Relaxed structures: LiAg2NbSe4

One point defect at a time was put into LiAg2NbSe4: Nb vacancy; Se-on-Nb antisite. The perfect cell has 32 atoms. Its lattice was held, and the atoms relaxed.

LiAg2NbSe4 (P-42m), relaxed in r2SCAN:
{"group": "P-42m", "cell": {"a": 6.125, "c": 6.369}, "sites": [["Ag", "2f", 0, 0.5, 0.5], ["Li", "1a", 0, 0, 0], ["Nb", "1c", 0, 0, 0.5], ["Se", "4n", 0.2243, 0.2243, 0.2658]]}

A neutral Nb vacancy in LiAg2NbSe4 (P-42m), 32-atom cell, spin-polarized, relaxed in r2SCAN:
{"group": "I-42m", "cell": {"a": 12.25, "c": 12.739}, "sites": [["Ag", "8f", 0, 0.2531, 0], ["Ag", "8g", 0, 0.2377, 0.5], ["Li", "4d", 0, 0.5, 0.25], ["Li", "4e", 0, 0, 0.2217], ["Nb", "2a", 0, 0, 0], ["Nb", "4c", 0, 0.5, 0], ["Se", "8i", 0.0692, 0.0692, 0.6206], ["Se", "8i", 0.1149, 0.1149, 0.1123], ["Se", "16j", 0.1097, 0.3837, 0.3846]]}

A neutral Nb vacancy in LiAg2NbSe4 (P-42m), 32-atom cell, spin-polarized, relaxed in PBEsol (doubtful):
{"group": "I-42m", "cell": {"a": 12.021, "c": 12.589}, "sites": [["Ag", "8f", 0, 0.2526, 0], ["Ag", "8g", 0, 0.2402, 0.5], ["Li", "4d", 0, 0.5, 0.25], ["Li", "4e", 0, 0, 0.2219], ["Nb", "2a", 0, 0, 0], ["Nb", "4c", 0, 0.5, 0], ["Se", "8i", 0.0707, 0.0707, 0.6193], ["Se", "8i", 0.117, 0.117, 0.1135], ["Se", "16j", 0.112, 0.3815, 0.3838]]}

A neutral Se-on-Nb antisite in LiAg2NbSe4 (P-42m), 32-atom cell, relaxed in r2SCAN:
{"group": "I-42m", "cell": {"a": 12.25, "c": 12.739}, "sites": [["Ag", "8f", 0, 0.2499, 0], ["Ag", "8g", 0, 0.2525, 0.5], ["Li", "4d", 0, 0.5, 0.25], ["Li", "4e", 0, 0, 0.2534], ["Nb", "2a", 0, 0, 0], ["Nb", "4c", 0, 0.5, 0], ["Se", "2b", 0, 0, 0.5], ["Se", "8i", 0.1119, 0.1119, 0.1171], ["Se", "8i", 0.1159, 0.1159, 0.6231], ["Se", "16j", 0.1112, 0.3878, 0.8823]]}

A neutral Se-on-Nb antisite in LiAg2NbSe4 (P-42m), 32-atom cell, relaxed in PBEsol:
{"group": "I-42m", "cell": {"a": 12.021, "c": 12.589}, "sites": [["Ag", "8f", 0, 0.25, 0], ["Ag", "8g", 0, 0.2499, 0.5], ["Li", "4d", 0, 0.5, 0.25], ["Li", "4e", 0, 0, 0.2532], ["Nb", "2a", 0, 0, 0], ["Nb", "4c", 0, 0.5, 0], ["Se", "2b", 0, 0, 0.5], ["Se", "8i", 0.1139, 0.1139, 0.1181], ["Se", "8i", 0.1187, 0.1187, 0.6257], ["Se", "16j", 0.1139, 0.3861, 0.3819]]}
